Relaxed structures: amorphous SiO2/HfO2 with an oxide layer of 75% Cs and 25% Na

Each slab has the added oxide between SiO2 below and HfO2 above. Learned potentials melted, quenched and relaxed it. DFT then relaxed only its middle, for up to 12 steps.

A slab (Cs6Hf24Na2O100Si24), relaxed in r2SCAN:
156
Lattice="10.5 0 0 0 10.5 0 0 0 30" pbc="T T F"
O 8.869 8.301 5.274
O 10.175 5.834 5.395
O 0.759 0.532 5.531
O 6.502 7.397 5.521
O 6.655 10.052 5.524
O 0.396 3.266 5.577
O 6.299 2.237 5.66
O 8.28 4 5.675
O 0.887 8.255 5.835
Si 7.415 8.677 5.918
Si 10.03 7.358 5.961
Si 9.808 4.388 6.069
O 5.803 4.938 6.073
Si 6.811 3.659 6.267
Si 0.844 1.93 6.381
Si 6.358 0.833 6.505
Si 0.954 9.727 6.517
Si 6.037 6.415 6.716
O 2.39 1.992 6.945
O 4.859 0.7 7.221
O 2.43 9.941 7.185
O 7.738 0.859 7.403
O 4.779 7.23 7.358
O 9.678 7.114 7.525
O 10.159 9.803 7.539
O 10.222 1.77 7.581
O 7.6 8.695 7.56
Si 3.263 0.778 7.655
O 9.866 4.404 7.684
O 6.827 3.411 7.863
O 7.197 6.24 7.875
Si 9.21 0.554 8.05
Si 8.287 7.394 8.293
O 2.878 5.903 8.425
O 4.265 3.652 8.682
Si 3.914 7.117 8.701
O 1.575 3.801 8.977
Si 5.822 3.386 9.106
Si 10.476 4.037 9.113
Si 2.986 4.496 9.208
O 3.134 0.932 9.274
O 3.039 8.351 9.275
O 8.945 0.313 9.627
O 5.964 1.933 9.794
O 4.88 6.71 9.947
O 8.609 7.597 9.852
O 10.052 2.724 9.971
O 9.991 5.225 10.106
O 6.295 4.466 10.186
O 0.733 8.079 10.559
Si 2.312 8.374 10.742
O 3.237 4.808 10.793
Si 2.92 0.852 10.886
Si 9.697 7.882 11.053
Si 8.696 0.236 11.232
Si 4.14 6.083 11.265
O 2.459 9.863 11.334
Si 5.892 1.593 11.376
O 1.736 1.89 11.366
Si 0.185 2.425 11.447
O 7.124 0.537 11.628
O 4.367 1.069 11.631
Si 9.559 5.098 11.692
O 3.097 7.28 11.714
O 9.104 9.241 11.726
Si 6.463 4.457 11.808
O 9.687 1.272 12.009
O 8.029 4.726 12.007
O 9.733 6.66 12.133
O 6.108 2.933 12.281
O 0.01 3.858 12.253
O 5.299 5.544 12.273
Cs 6.382 8.231 13.226
O 7.253 5.601 14.669
O 7.767 8.6 15.416
Hf 7.536 6.794 16.149
Cs 8.195 3.031 16.16
Cs 4.659 4.066 16.314
Cs 4.051 9.994 16.295
Cs 0.212 9.347 16.434
O 2.026 1.262 16.922
Cs 1.051 4.727 17.018
O 5.779 6.748 17.042
O 5.917 1.543 17.09
Na 7.151 9.949 17.089
O 9.082 6.219 17.274
O 0.186 0.199 18.824
Hf 2.143 1.448 18.821
O 3.806 2.915 18.831
O 7.495 8.287 18.807
O 4.077 8.375 18.837
O 4.003 0.443 18.873
O 0.346 2.777 18.935
O 7.679 2.943 18.93
O 7.553 0.425 18.975
Hf 5.681 1.61 19.047
O 0.284 7.903 18.963
Hf 5.635 7.114 19.054
Hf 9.032 6.909 19.241
Na 2.421 6.983 19.284
Hf 9.226 1.429 19.495
O 4.467 5.649 19.586
O 7.17 5.826 19.622
O 1.958 5.005 19.825
O 9.492 5.214 20.227
O 2.103 0.077 20.413
Hf 3.743 4.064 20.449
Hf 7.586 4.128 20.492
Hf 0.479 9.307 20.463
Hf 3.899 9.549 20.461
Hf 7.406 9.513 20.544
Hf 0.524 3.957 20.574
O 5.709 0.187 20.661
O 5.708 3.119 20.791
O 9.21 0.059 20.919
O 5.749 8.115 20.936
O 2.176 2.747 21.035
O 9.092 8.037 20.983
O 2.198 8.187 21.048
O 9.19 2.788 21.051
O 3.939 4.012 22.65
O 7.444 4.015 22.649
O 0.433 9.267 22.641
O 3.937 9.262 22.64
O 7.441 9.266 22.645
O 0.437 4.017 22.653
O 0.44 1.49 22.849
O 3.936 1.486 22.838
O 7.442 1.489 22.844
O 0.441 6.737 22.841
O 3.942 6.735 22.835
O 7.445 6.737 22.838
Hf 2.19 2.604 23.136
Hf 5.689 2.603 23.13
Hf 9.191 2.606 23.137
Hf 2.191 7.852 23.12
Hf 5.693 7.853 23.124
Hf 9.192 7.856 23.127
Hf 0.438 0.014 24.231
Hf 3.937 0.015 24.226
Hf 7.439 0.017 24.231
Hf 0.442 5.271 24.236
Hf 3.943 5.269 24.23
Hf 7.444 5.269 24.231
O 2.191 3.976 24.607
O 5.694 3.973 24.601
O 9.191 3.976 24.611
O 2.187 9.221 24.592
O 5.688 9.222 24.597
O 9.189 9.224 24.601
O 2.191 1.163 24.663
O 5.686 1.163 24.654
O 9.188 1.166 24.663
O 2.194 6.418 24.654
O 5.692 6.415 24.652
O 9.193 6.42 24.659

A slab (Cs6Hf24Na2O100Si24), relaxed in r2SCAN:
156
Lattice="10.5 0 0 0 10.5 0 0 0 30" pbc="T T F"
O 4.819 0.511 5.311
O 2.461 5.691 5.474
O 5.513 8.206 5.463
O 2.208 0.648 5.639
O 7.657 6.452 5.616
O 1.726 8.403 5.578
O 7.354 10.024 5.579
O 10.147 10.12 5.551
O 3.628 3.132 5.665
O 5.112 5.533 5.652
O 10.402 6.494 5.845
Si 5.764 9.775 5.906
Si 3.611 1.467 5.987
Si 3.704 4.766 6.077
Si 6.106 6.777 6.055
Si 1.471 6.856 6.112
Si 1.202 9.896 6.058
Si 8.765 9.824 6.396
Si 8.962 6.721 6.587
O 8.879 8.307 6.992
O 5.441 9.821 7.513
O 8.666 0.412 7.585
O 3.866 1.414 7.588
O 8.414 3.063 7.733
O 3.632 4.993 7.698
O 1.766 6.825 7.721
O 6.324 6.992 7.66
O 1.096 9.805 7.662
O 8.94 5.704 7.866
Si 5.03 0.634 8.405
Si 7.987 1.631 8.382
O 6.371 1.542 8.455
Si 3.048 6.274 8.543
O 0.879 1.562 8.697
Si 8.961 4.293 8.663
O 4.09 7.516 8.741
O 0.04 3.918 9.024
Si 1.2 0.02 9.091
Si 5.621 7.105 9.085
Si 1.086 2.862 9.64
O 5.663 5.593 9.635
O 4.692 0.177 9.851
O 8.494 1.646 9.947
O 2.654 3.069 9.859
O 7.913 4.311 9.928
O 2.63 5.843 10.051
O 6.309 8.11 10.101
O 2.375 10.268 10.072
O 10.265 10.279 10.13
Si 6.397 4.517 10.574
O 5.282 3.297 10.679
Si 9.743 1.29 10.854
O 0.366 2.408 11.065
Si 3.727 2.968 11.125
Si 3.789 10.374 11.211
O 8.112 9.089 11.488
Si 3.051 5.808 11.635
Si 6.485 8.694 11.606
Si 9.628 9.507 11.616
O 3.617 1.475 11.78
O 4.485 6.455 11.943
O 5.355 9.794 11.939
O 3.152 4.208 12.059
O 6.683 5.064 12.059
O 0.256 8.531 12.093
O 2.935 9.293 12.178
O 9.513 0.53 12.264
O 1.974 6.705 12.454
O 6.582 7.59 12.793
Si 1.794 8.331 12.843
Si 5.772 6.146 12.95
O 5.499 5.689 14.405
O 1.586 8.553 14.374
Cs 10.413 2.761 14.608
Cs 9.652 6.5 14.619
Cs 4.146 10.069 15.102
O 1.638 1.452 16.154
Cs 2.593 6.273 16.235
Cs 6.458 3.29 16.33
Na 0.864 9.679 16.39
Cs 6.925 7.36 16.454
O 9.59 4.525 16.569
O 9.698 8.156 16.91
O 4.32 8.192 17.271
O 4.269 1.178 17.376
Hf 2.591 2.276 17.578
O 3.649 3.996 17.626
Hf 9.634 4.403 18.456
O 8.337 2.869 18.591
O 0.832 3.014 18.666
O 8.577 6.173 18.735
Na 9.82 1.065 18.846
O 0.692 6.103 18.814
Hf 9.964 7.761 18.751
O 0.612 9.578 18.808
O 5.916 6.159 18.883
O 6.097 9.737 18.918
Hf 4.753 7.995 19.097
O 5.596 2.74 19.21
Hf 4.75 0.767 19.262
Hf 4.592 4.611 19.36
O 2.804 1.455 19.544
O 3.448 6.513 19.587
O 3.582 9.519 19.884
O 8.514 8.229 20.18
O 8.283 0.919 20.431
Hf 7.316 2.737 20.393
Hf 7.335 6.192 20.419
Hf 1.681 9.791 20.426
O 3 4.207 20.503
Hf 1.765 6.015 20.51
Hf 1.564 2.769 20.561
O 8.358 4.453 20.599
Hf 7.272 9.748 20.605
O 0.928 7.917 20.896
O 5.778 0.887 21.041
O 0.666 0.964 21.01
O 0.513 4.453 21.008
O 5.861 4.59 20.997
O 5.982 7.927 20.977
O 1.83 2.7 22.64
O 1.826 6.199 22.639
O 1.831 9.713 22.641
O 7.083 2.701 22.658
O 7.078 6.204 22.657
O 7.087 9.71 22.658
O 4.557 2.703 22.85
O 9.8 2.701 22.844
O 4.552 6.205 22.843
O 9.798 6.2 22.84
O 4.558 9.706 22.849
O 9.803 9.702 22.845
Hf 0.418 0.953 23.126
Hf 5.672 0.954 23.143
Hf 0.414 4.451 23.123
Hf 5.668 4.453 23.14
Hf 0.413 7.951 23.122
Hf 5.667 7.954 23.14
Hf 3.077 2.702 24.23
Hf 8.335 2.698 24.24
Hf 3.076 6.202 24.228
Hf 8.332 6.199 24.239
Hf 3.08 9.706 24.229
Hf 8.337 9.701 24.241
O 1.787 0.957 24.601
O 7.041 0.953 24.619
O 1.783 4.454 24.597
O 7.037 4.452 24.614
O 1.784 7.955 24.591
O 7.037 7.953 24.614
O 9.484 0.95 24.661
O 4.227 0.953 24.663
O 9.48 4.45 24.658
O 4.223 4.455 24.658
O 9.48 7.947 24.656
O 4.222 7.953 24.659

A slab (Cs6Hf24Na2O100Si24), relaxed in r2SCAN:
156
Lattice="10.5 0 0 0 10.5 0 0 0 30" pbc="T T F"
O 3.032 5.545 5.28
O 1.016 7.548 5.314
O 3.666 2.724 5.357
O 10.329 9.98 5.505
O 8.821 7.913 5.581
O 4.324 0.111 5.741
O 6.169 8.656 5.705
O 1.853 0.997 5.888
O 6.963 6.157 5.945
O 3.54 8.05 5.943
O 9.912 2.078 6.001
Si 3.625 4.202 6.046
Si 2.386 6.914 5.962
Si 10.304 8.427 5.983
Si 3.38 1.358 6.208
Si 7.364 7.682 6.249
Si 0.332 0.782 6.324
Si 4.714 9.126 6.286
O 7.902 3.769 6.433
O 5.187 4.408 6.414
O 10.488 4.592 6.725
Si 6.7 4.818 6.791
Si 9.413 3.357 6.869
O 2.556 3.998 7.27
O 1.871 6.428 7.446
O 10.494 8.426 7.614
Si 1.29 4.928 7.682
O 3.558 1.579 7.815
O 7.48 7.823 7.848
O 0.295 0.471 7.927
O 4.841 9.188 7.887
O 9.469 2.91 8.429
O 6.757 5.049 8.402
Si 10.331 9.633 8.703
O 4.723 3.605 9.029
O 4.365 6.27 8.967
Si 4.281 2.095 9.145
O 8.765 9.751 9.132
O 0.779 4.643 9.203
Si 5.355 5.112 9.248
Si 7.747 8.478 9.268
Si 5.096 9.802 9.345
O 5.43 0.917 9.361
Si 10.151 3.559 9.777
O 6.426 9.103 9.951
O 0.683 9.313 10.039
O 8.409 7.431 10.306
O 3.893 9.555 10.403
O 3.357 2.045 10.466
O 8.923 4.326 10.559
O 0.307 2.587 10.842
O 5.86 5.075 10.803
Cs 2.481 6.35 10.992
Cs 7.637 1.12 11.508
Si 0.555 9.591 11.65
Si 8.631 7.508 11.905
O 0.093 0.555 12.004
Si 3.648 9.654 12.013
Si 3.52 2.218 12.062
Si 8.79 4.491 12.168
O 9.891 8.532 12.207
Si 5.758 4.619 12.311
O 2.062 9.262 12.251
O 4.698 3.341 12.484
O 9.066 6.069 12.515
O 3.972 0.681 12.56
Si 0.466 2.158 12.624
O 2.105 2.663 12.636
O 7.235 7.939 12.623
O 7.271 4.103 12.708
O 4.601 8.54 12.716
O 9.845 3.542 12.907
O 5.38 5.975 13.161
Si 5.792 7.598 13.428
O 0.347 1.692 14.171
O 5.95 7.894 14.955
Na 10.417 3.614 15.174
Cs 9.068 7.849 15.297
O 0.964 5.61 15.912
Cs 1.398 0.499 16.444
Cs 4.091 5.639 16.357
Cs 6.063 10.348 16.844
O 9.931 3.554 17.471
Hf 0.255 5.395 17.622
O 9.336 6.819 17.809
O 7.857 1.52 18.949
O 4.521 1.594 19.02
O 1.513 4.351 18.99
O 1.157 6.832 19.008
O 4.229 6.756 18.985
O 8.201 9.212 19.01
O 4.196 9.426 18.997
O 1.037 1.751 19.123
O 1.003 9.37 19.086
O 4.561 4.057 19.165
O 7.858 4.057 19.201
Na 6.139 8.058 19.196
Hf 9.55 2.706 19.288
Hf 9.854 8.088 19.345
Hf 6.219 2.742 19.587
Hf 2.824 2.765 19.582
Hf 2.795 8.034 19.556
Hf 4.529 0.081 20.623
Hf 0.966 0.228 20.65
Hf 4.582 5.522 20.581
O 6.408 6.428 20.56
O 9.682 6.489 20.619
Hf 7.946 10.496 20.591
O 9.667 1.199 20.744
Hf 7.991 5.327 20.738
Hf 1.116 5.43 20.697
O 2.779 1.275 20.927
O 6.254 1.287 20.916
O 9.879 3.952 20.957
O 2.77 6.576 21.036
O 9.785 9.217 21.126
O 6.23 9.324 21.097
O 2.743 4.007 21.156
O 6.237 3.977 21.185
O 2.749 9.271 21.153
O 1.006 5.144 22.785
O 4.516 5.143 22.781
O 8.012 5.143 22.784
O 1.01 10.396 22.784
O 4.517 10.398 22.779
O 8.02 10.393 22.788
O 1.01 2.619 22.973
O 4.513 2.622 22.974
O 8.011 2.615 22.973
O 1.015 7.871 22.976
O 4.519 7.873 22.964
O 8.02 7.868 22.976
Hf 2.761 3.74 23.266
Hf 6.264 3.74 23.268
Hf 9.76 3.738 23.266
Hf 2.768 8.991 23.262
Hf 6.271 8.991 23.262
Hf 9.767 8.991 23.273
Hf 1.013 1.155 24.365
Hf 4.515 1.156 24.363
Hf 8.013 1.154 24.369
Hf 1.011 6.405 24.365
Hf 4.514 6.408 24.358
Hf 8.014 6.403 24.366
O 2.762 5.119 24.73
O 6.265 5.117 24.736
O 9.762 5.114 24.736
O 2.769 10.367 24.73
O 6.265 10.367 24.732
O 9.768 10.366 24.745
O 2.762 2.308 24.793
O 6.262 2.308 24.797
O 9.761 2.307 24.794
O 2.768 7.558 24.787
O 6.262 7.559 24.788
O 9.764 7.556 24.801

A slab (Cs6Hf24Na2O100Si24), relaxed in r2SCAN:
156
Lattice="10.5 0 0 0 10.5 0 0 0 30" pbc="T T F"
O 9.397 2.346 5.221
O 8.346 4.826 5.228
O 0.727 4.237 5.255
Si 9.644 3.925 5.623
O 1.41 1.772 5.691
O 10.32 10.194 5.712
O 6.551 6.678 5.835
O 3.377 3.662 5.898
Si 10.37 1.303 6.007
Si 1.814 3.294 6.101
O 2.364 9.515 6.216
Si 7.235 5.285 6.345
O 4.699 8.564 6.44
O 6.019 4.172 6.489
Si 0.819 9.331 6.667
O 4.219 6.012 6.759
Si 5.361 7.169 6.827
Si 4.443 4.417 6.882
O 0.429 7.787 6.995
O 9.6 4.135 7.21
Si 3.451 9.07 7.344
O 9.992 1.498 7.588
O 1.483 3.366 7.699
O 7.773 5.666 7.854
O 2.749 7.837 8.182
O 0.869 9.965 8.167
Si 0.24 4.218 8.328
Si 1.226 7.245 8.344
O 4.053 10.207 8.347
O 4.112 3.984 8.407
O 0.948 5.666 8.44
O 5.928 7.349 8.354
Si 10.428 0.563 8.842
Si 7.169 6.579 9.043
O 9.032 10.436 9.361
O 6.385 0.434 9.585
O 9.875 3.754 9.621
Si 4.758 0.29 9.676
O 8.224 7.606 9.749
Si 3.712 3.319 9.822
O 0.761 7.803 9.78
O 4.163 1.773 9.861
O 0.737 1.218 10.059
O 2.131 3.396 10.245
O 6.645 5.606 10.227
Si 7.817 0.379 10.33
O 8.225 1.889 10.876
O 4.407 9.801 10.89
Si 9.202 3.212 10.998
O 4.473 4.133 10.973
Si 1.315 2.294 11.136
Si 8.409 8.15 11.291
Si 0.971 8.036 11.357
O 7.75 9.648 11.426
Si 7.184 5.463 11.739
O 1.918 9.317 11.716
O 8.413 4.402 11.75
O 9.925 8.273 11.843
O 10.497 2.872 11.907
O 1.621 6.755 12.096
O 2.27 1.722 12.249
O 7.697 6.96 12.199
Si 3.501 9.43 12.185
Si 4.577 4.248 12.577
O 3.894 7.945 12.725
O 6.096 4.879 12.784
O 4.443 2.778 13.249
O 3.551 5.321 13.184
O 3.809 0.07 13.295
Si 2.806 6.795 13.28
Si 3.243 1.618 13.572
Cs 7.361 1.823 14.663
O 2.237 7.108 14.694
Cs 9.962 6.35 14.803
O 2.64 1.794 14.982
Cs 6.234 7.154 15.067
O 7.031 9.779 15.533
Cs 0.703 9.743 16.364
Cs 4.204 9.787 16.378
Cs 2.41 4.352 16.604
O 8.865 8.222 17.072
O 9.028 1.039 17.15
Hf 7.702 9.958 17.303
O 10.329 5.677 17.431
O 5.021 6.102 17.389
O 6.185 0.916 17.62
Na 6.081 4.222 17.631
Hf 9.362 6.872 18.498
O 6.84 8.636 18.729
O 7.503 5.921 18.916
Na 2.233 6.921 18.909
O 3.735 0.435 19.024
Hf 9.244 1.826 18.983
O 0.585 2.94 18.964
O 3.992 2.954 18.99
O 7.468 3.069 18.969
Hf 5.631 6.961 19.001
O 0.423 8.079 18.975
O 4.005 8.182 18.985
O 0.32 0.42 19.345
Hf 5.558 1.55 19.357
O 8.059 0.384 19.646
Hf 2.098 1.479 19.596
O 2.244 5.16 20.161
O 5.513 5.347 20.304
O 9.465 5.446 20.338
Hf 7.576 4.427 20.433
Hf 0.502 4.229 20.56
Hf 3.946 4.167 20.602
Hf 0.549 9.218 20.564
Hf 7.284 9.328 20.62
Hf 3.879 9.384 20.553
O 5.62 0.082 20.715
O 2.183 0.075 20.963
O 5.712 2.887 21.029
O 9.22 2.918 20.952
O 9.129 8.425 20.98
O 2.211 2.795 21.093
O 5.684 8.041 21.056
O 2.195 8.097 21.076
O 0.434 4.045 22.687
O 3.939 4.041 22.685
O 7.44 4.043 22.686
O 0.432 9.297 22.7
O 3.939 9.293 22.697
O 7.44 9.295 22.698
O 0.44 1.517 22.886
O 3.941 1.514 22.883
O 7.442 1.515 22.886
O 0.442 6.77 22.893
O 3.942 6.768 22.889
O 7.443 6.768 22.89
Hf 2.191 2.631 23.168
Hf 5.693 2.63 23.168
Hf 9.19 2.633 23.171
Hf 2.191 7.883 23.182
Hf 5.693 7.881 23.182
Hf 9.191 7.886 23.186
Hf 0.44 0.049 24.281
Hf 3.941 0.048 24.277
Hf 7.441 0.047 24.28
Hf 0.441 5.294 24.274
Hf 3.942 5.292 24.271
Hf 7.442 5.292 24.274
O 2.19 4 24.639
O 5.691 3.999 24.64
O 9.19 4 24.646
O 2.192 1.195 24.699
O 5.69 1.195 24.7
O 9.191 1.197 24.702
O 2.195 6.44 24.705
O 5.691 6.439 24.704
O 9.193 6.441 24.706
O 2.188 9.254 24.652
O 5.69 9.252 24.654
O 9.188 9.254 24.66

A slab (Cs6Hf24Na2O100Si24), relaxed in r2SCAN:
156
Lattice="10.5 0 0 0 10.5 0 0 0 30" pbc="T T F"
O 6.332 1.3 5.242
O 9.19 0.723 5.262
O 3.861 0.31 5.405
O 1.359 10.039 5.488
O 3.289 8.157 5.668
O 3.444 5.372 5.821
Si 7.74 1.018 6.016
Si 10.483 0.13 6.133
Si 4.929 1.329 6.095
Si 2.856 9.693 6.051
O 4.402 2.863 6.175
Si 3.821 6.833 6.447
O 5.456 6.79 6.465
O 7.414 4.981 6.734
O 1.947 3.514 6.82
Si 3.469 4.04 6.771
O 8.003 7.577 6.831
O 7.447 10.14 6.798
O 0.426 1.409 7.003
O 7.867 2.301 7.002
O 9.841 3.925 6.969
O 9.927 9.384 7.007
Si 6.879 6.454 7.159
Si 0.567 2.962 7.395
Si 8.284 3.799 7.43
Si 8.409 9.022 7.436
O 5.157 0.792 7.629
O 3.045 9.826 7.681
O 3.082 6.84 7.926
O 3.98 4.497 8.276
O 5.314 8.679 8.449
Si 4.472 10.071 8.454
O 6.716 6.516 8.778
O 0.556 2.949 9.013
O 8.104 3.951 9.022
O 8.279 9.181 9.028
Si 3.272 5.807 9.177
O 1.678 6.041 9.635
Si 5.738 7.507 9.565
O 4.496 0.035 10.017
O 2.294 1.321 10.022
O 4.444 6.662 10.076
O 5.665 3.582 10.186
Si 0.892 2.078 10.314
Si 7.291 3.703 10.38
O 9.666 7.223 10.368
Si 8.466 8.337 10.426
O 10.352 0.892 10.704
Si 0.759 6.805 10.743
O 6.813 8.058 10.728
Na 6.697 0.125 10.802
Si 3.446 0.81 11.015
O 3.205 4.503 10.956
O 7.747 2.304 11.109
O 1.464 8.198 11.177
Si 4.57 3.64 11.389
O 7.561 4.908 11.419
O 8.805 9.472 11.546
O 1.024 3.077 11.569
O 4.112 2.107 11.715
O 0.803 5.684 11.926
Si 9.882 0.115 12.055
Si 1.833 4.396 12.071
O 3 10.222 12.099
Si 1.919 9.029 12.537
Si 7.673 1.917 12.738
O 5.304 4.327 12.664
Si 6.914 4.771 12.938
O 0.564 9.924 12.898
O 6.533 0.897 13.018
O 9.125 1.174 13.026
O 7.601 3.358 13.531
O 2.432 4.299 13.499
O 2.511 8.138 13.671
O 7.048 6.044 13.805
Na 3.75 6.164 13.807
Cs 5.608 8.689 14.022
Cs 4.608 2.36 15.16
Cs 1.01 5.697 15.863
O 4.283 6.555 15.945
Cs 7.747 6.295 16.476
Cs 9.709 0.968 16.676
O 3.001 4.025 17.165
O 5.959 4.27 17.446
Hf 4.416 5.459 17.496
Cs 2.779 8.876 17.515
O 0.488 10.124 18.724
O 5.039 7.145 18.767
O 0.518 7.301 18.833
O 5.004 10.085 18.759
O 0.907 2.209 18.876
O 8.02 9.955 18.917
O 8.148 2.178 18.998
O 4.609 2.322 19
Hf 2.704 3.27 19.049
O 8.291 4.671 18.957
O 8.018 7.462 19.059
Hf 6.486 3.391 19.225
O 1.134 4.643 19.352
Hf 6.359 8.815 19.398
Hf 9.702 8.78 19.43
O 3.744 4.93 19.51
Hf 9.866 3.543 19.608
Hf 1.045 0.73 20.417
Hf 4.541 0.774 20.409
O 2.791 10.307 20.421
O 6.27 4.953 20.507
Hf 8.036 6.064 20.524
Hf 0.928 6.299 20.488
Hf 8.03 0.81 20.59
Hf 4.613 6.314 20.597
O 2.722 2.308 20.926
O 6.321 10.149 20.918
O 9.742 10.153 20.942
O 6.362 2.201 20.962
O 9.774 2.194 21.044
O 9.767 4.996 20.983
O 2.762 7.141 20.958
O 6.306 7.487 21.045
O 9.765 7.493 21.055
O 1.035 1.031 22.674
O 4.532 1.032 22.675
O 8.034 1.031 22.675
O 1.036 6.282 22.678
O 4.533 6.281 22.679
O 8.031 6.283 22.678
O 1.032 3.553 22.866
O 4.533 3.553 22.871
O 8.034 3.553 22.869
O 1.033 8.803 22.869
O 4.536 8.806 22.868
O 8.032 8.803 22.872
Hf 2.782 2.435 23.159
Hf 6.283 2.436 23.159
Hf 9.783 2.435 23.159
Hf 2.784 7.686 23.162
Hf 6.282 7.684 23.165
Hf 9.783 7.685 23.163
Hf 1.034 5.019 24.257
Hf 4.532 5.019 24.26
Hf 8.033 5.019 24.258
Hf 1.034 10.27 24.255
Hf 4.535 10.27 24.256
Hf 8.034 10.269 24.258
O 2.782 1.059 24.632
O 6.284 1.053 24.626
O 9.783 1.055 24.628
O 2.783 6.31 24.634
O 6.28 6.304 24.634
O 9.783 6.306 24.632
O 2.78 3.868 24.686
O 6.284 3.864 24.688
O 9.784 3.866 24.686
O 2.784 9.119 24.685
O 6.282 9.113 24.693
O 9.784 9.116 24.689

A slab (Cs6Hf24Na2O100Si24), relaxed in r2SCAN:
156
Lattice="10.5 0 0 0 10.5 0 0 0 30" pbc="T T F"
O 3.067 4.83 5.288
O 5.625 4.54 5.408
O 4.667 7.1 5.357
O 2.52 8.545 5.484
O 5.421 1.825 5.669
O 1.335 2.779 5.698
O 0.708 10.421 5.741
Si 4.436 5.567 5.802
O 0.04 7.7 5.818
O 4.965 9.688 5.801
O 9.241 5.176 5.929
Si 4.02 8.399 6.093
O 3.071 0.876 6.19
O 7.597 3.036 6.167
Si 1.106 8.886 6.201
Si 1.522 1.25 6.304
Si 5.995 3.208 6.273
Si 2.011 4.146 6.33
Si 4.64 0.647 6.435
Si 10.241 6.297 6.596
O 1.077 5.396 6.784
Si 8.636 4.002 6.898
O 4.352 5.691 7.423
O 9.753 3.099 7.639
O 2.792 3.655 7.684
O 3.855 8.33 7.723
O 1.115 1.322 7.849
O 5.402 3.393 7.798
O 1.316 8.785 7.828
O 5.012 0.699 8.019
O 9.558 6.74 8.016
O 7.817 4.798 8.054
Si 4.153 4.334 8.282
Si 10.461 2.067 8.657
Si 2.661 8.774 8.745
Si 8.626 5.834 8.984
O 9.589 0.871 9.356
O 3.176 10.107 9.499
Si 4.625 0.361 9.557
O 4.11 4.708 9.839
O 7.671 6.809 9.838
O 0.659 2.883 9.866
O 2.172 7.785 9.932
O 9.487 4.948 10.018
O 5.849 9.98 10.165
O 4.331 1.677 10.5
Si 9.702 0.14 10.811
O 0.217 9.365 10.901
Si 1.153 8.039 11.159
Si 4.522 5.149 11.348
O 8.241 10.207 11.266
Si 7.269 6.629 11.397
O 0.277 6.706 11.418
Si 0.651 2.687 11.454
Si 9.882 5.395 11.52
O 6.095 5.527 11.491
Si 6.701 9.687 11.534
O 10.244 1.36 11.819
Si 3.761 2.262 11.917
O 3.711 6.399 11.901
O 6.958 8.101 11.931
O 2.147 2.454 11.961
O 4.386 3.752 12.196
O 0.014 4.032 12.152
O 8.481 5.862 12.239
O 4.534 8.969 12.384
O 1.975 8.166 12.524
O 6.224 0.111 12.749
Si 3.526 7.772 12.866
O 4.12 1.334 13.158
Cs 7.477 2.653 13.257
Si 4.665 10.281 13.547
O 3.209 9.837 14.217
O 3.867 7.228 14.328
O 5.391 10.176 15.022
Cs 1.315 1.139 15.203
Cs 0.38 8.142 15.171
O 0.05 5.492 15.287
Cs 7.696 5.847 15.612
Hf 4.063 8.663 15.755
Cs 4.055 4.886 16.067
Cs 7.773 10.155 16.323
O 5.667 7.806 16.532
O 1.858 3.285 16.738
O 2.552 7.952 16.793
Hf 0.389 4.623 16.925
O 9.267 3.512 17.006
O 3.624 1.046 18.303
O 0.537 6.199 18.273
O 0.344 1.183 18.394
O 7.31 6.364 18.372
O 0.595 8.955 18.444
O 7.627 1.475 18.517
O 4.005 6.394 18.525
Hf 2.151 2.359 18.588
Hf 5.719 7.664 18.555
Na 5.49 2.402 18.813
Hf 9.313 2.508 18.81
Hf 2.212 7.854 18.806
Na 9.121 7.864 18.78
O 4.089 8.931 18.849
O 6.88 9.221 18.894
O 0.655 3.686 19.144
O 3.42 3.73 19.139
O 8.899 4.152 19.913
O 5.856 4.217 19.995
Hf 0.388 10.297 20.01
Hf 3.779 0.035 20.054
Hf 7.546 0.153 20.092
Hf 4.115 5.239 20.112
Hf 0.235 5.377 20.132
Hf 7.399 5.431 20.129
O 9.152 9.452 20.266
O 2.158 9.243 20.396
O 5.611 0.921 20.547
O 2.159 1.362 20.5
O 2.114 6.361 20.47
O 9.249 1.45 20.593
O 9.194 6.577 20.613
O 5.699 6.781 20.566
O 0.421 0.174 22.222
O 3.92 0.172 22.223
O 7.421 0.173 22.22
O 0.423 5.424 22.224
O 3.92 5.422 22.225
O 7.42 5.423 22.223
O 0.423 2.701 22.416
O 3.922 2.7 22.417
O 7.421 2.7 22.416
O 3.922 7.949 22.42
O 7.423 7.949 22.416
O 0.422 7.95 22.417
Hf 2.171 1.587 22.707
Hf 5.671 1.587 22.706
Hf 9.172 1.587 22.705
Hf 2.171 6.836 22.709
Hf 5.671 6.836 22.708
Hf 9.172 6.836 22.707
Hf 0.422 4.172 23.806
Hf 3.922 4.171 23.807
Hf 7.422 4.172 23.807
Hf 0.422 9.423 23.807
Hf 3.923 9.422 23.807
Hf 7.422 9.422 23.804
O 2.17 0.217 24.18
O 5.672 0.218 24.179
O 9.17 0.216 24.177
O 2.173 3.025 24.231
O 5.672 3.026 24.231
O 9.171 3.025 24.23
O 2.169 5.467 24.183
O 5.671 5.468 24.182
O 9.171 5.465 24.18
O 2.172 8.276 24.232
O 5.673 8.277 24.23
O 9.172 8.275 24.232
